Relaxed structures: P-3m1 PtS2(0001) on P63mc ZnO(10-10)

3 cells of PtS2(0001) on 2 of ZnO(10-10), with [01-10] along [1-21-3]; the film is strained by +5.0% and −2.5% in the plane and −1.5% along its normal. The learned potential PET-MAD placed the film on the substrate, for up to three pairs of terminations. DFT then relaxed up to 6 Å on each side of the interface, with the rest of the substrate held and the rest of the film rigid, and the same atoms of each slab alone.

The interface (32 O, 15 Pt, 30 S and 32 Zn atoms), relaxed in r2SCAN+rVV10:
109
Lattice="3.232 5.2019 0 -3.232 5.2019 0 0 0 60.48" pbc="T T F"
O -1.619 3.217 7.635
O 1.613 3.217 7.635
Zn -1.623 5.027 7.959
Zn 1.609 5.027 7.959
Zn -0.003 2.608 8.437
Zn -0.003 7.809 8.437
O -0.007 0.644 8.564
O -0.007 5.846 8.564
O -0.001 3.235 10.394
O -0.001 8.436 10.394
Zn -0.002 5.194 10.466
Zn -0.002 10.396 10.466
Zn -1.617 2.624 11.311
Zn 1.615 2.625 11.311
O -1.617 5.846 11.343
O 1.615 5.846 11.343
O -1.616 3.228 13.197
O 1.616 3.228 13.197
Zn -1.616 5.204 13.197
Zn 1.616 5.204 13.197
O 0 0.627 14.13
Zn 0 2.603 14.13
O 0 5.829 14.13
Zn 0 7.805 14.13
Zn 0 0.002 15.996
O 0 3.228 15.996
Zn 0 5.204 15.996
O 0 8.43 15.996
Zn -1.616 2.603 16.929
Zn 1.616 2.603 16.929
O -1.616 5.829 16.929
O 1.616 5.829 16.929
O -1.616 3.228 18.795
O 1.616 3.228 18.795
Zn -1.616 5.204 18.795
Zn 1.616 5.204 18.795
O 0 0.627 19.728
Zn 0 2.603 19.728
O 0 5.829 19.728
Zn 0 7.805 19.728
Zn 0 0.002 21.594
O 0 3.228 21.594
Zn 0 5.204 21.594
O 0 8.43 21.594
Zn -1.616 2.603 22.527
Zn 1.616 2.603 22.527
O -1.616 5.829 22.527
O 1.616 5.829 22.527
O -1.621 3.241 24.397
O 1.608 3.238 24.386
Zn -1.603 5.219 24.403
Zn 1.63 5.214 24.391
O 0.01 0.641 25.305
Zn -0.008 2.605 25.302
O 0.018 5.841 25.301
Zn -0.008 7.803 25.292
O 0.047 3.265 27.193
Zn 0.128 5.241 27.21
Zn 3.201 5.229 27.213
O -0.109 8.453 27.179
Zn -1.653 7.537 27.89
Zn -1.646 2.743 27.979
O -1.563 5.655 28.019
O 1.672 6.052 28.004
S 0.94 1.798 30.399
S 0.913 5.146 30.38
S 0.994 8.639 30.375
Pt 3.051 5.196 31.55
Pt -0.164 6.924 31.585
Pt -0.161 3.467 31.662
S 1.967 3.482 32.785
S -1.314 5.228 32.803
S 1.924 6.867 32.801
S 0.713 1.723 35.384
S 0.713 5.191 35.384
S 0.713 8.659 35.384
Pt -0.4 3.458 36.589
Pt 2.832 5.192 36.589
Pt -0.4 6.926 36.589
S 1.719 3.458 37.793
S -1.513 5.192 37.793
S 1.719 6.926 37.793
S 0.713 1.723 40.403
S 0.713 5.191 40.403
S 0.713 8.659 40.403
Pt -0.4 3.458 41.608
Pt 2.832 5.192 41.608
Pt -0.4 6.926 41.608
S 1.719 3.458 42.811
S -1.513 5.192 42.811
S 1.719 6.926 42.811
S 0.713 1.723 45.421
S 0.713 5.191 45.421
S 0.713 8.659 45.421
Pt -0.4 3.458 46.626
Pt 2.832 5.192 46.626
Pt -0.4 6.926 46.626
S 1.719 3.458 47.829
S -1.513 5.192 47.829
S 1.719 6.926 47.829
S 0.524 1.724 50.422
S 0.524 5.192 50.422
S 0.524 8.66 50.422
Pt -0.599 3.457 51.616
Pt 2.633 5.191 51.616
Pt -0.599 6.925 51.616
S 1.512 3.458 52.83
S -1.72 5.191 52.83
S 1.512 6.925 52.83

The strained slab of P-3m1 PtS2(0001) alone (15 Pt and 30 S atoms), relaxed in r2SCAN+rVV10:
45
Lattice="3.232 5.2019 0 -3.232 5.2019 0 0 0 35.84" pbc="T T F"
S 0.96 1.751 6.7
S 0.96 5.22 6.699
S 0.96 8.687 6.698
Pt -0.16 3.485 7.913
Pt 3.072 5.219 7.914
Pt -0.16 6.953 7.913
S 1.949 3.485 9.109
S -1.282 5.218 9.109
S 1.949 6.952 9.109
S 0.753 1.755 11.696
S 0.753 5.223 11.696
S 0.753 8.691 11.696
Pt -0.359 3.49 12.901
Pt 2.873 5.224 12.901
Pt -0.359 6.958 12.901
S 1.76 3.49 14.104
S -1.472 5.224 14.104
S 1.76 6.958 14.104
S 0.753 1.755 16.714
S 0.753 5.223 16.714
S 0.753 8.691 16.714
Pt -0.359 3.49 17.919
Pt 2.873 5.224 17.919
Pt -0.359 6.958 17.919
S 1.76 3.49 19.122
S -1.472 5.224 19.122
S 1.76 6.958 19.122
S 0.753 1.755 21.732
S 0.753 5.223 21.732
S 0.753 8.691 21.732
Pt -0.359 3.49 22.937
Pt 2.873 5.224 22.937
Pt -0.359 6.958 22.937
S 1.76 3.49 24.141
S -1.472 5.224 24.141
S 1.76 6.958 24.141
S 0.565 1.757 26.733
S 0.565 5.225 26.733
S 0.565 8.693 26.733
Pt -0.558 3.49 27.927
Pt 2.674 5.224 27.927
Pt -0.558 6.958 27.927
S 1.553 3.49 29.142
S -1.679 5.224 29.142
S 1.553 6.958 29.142
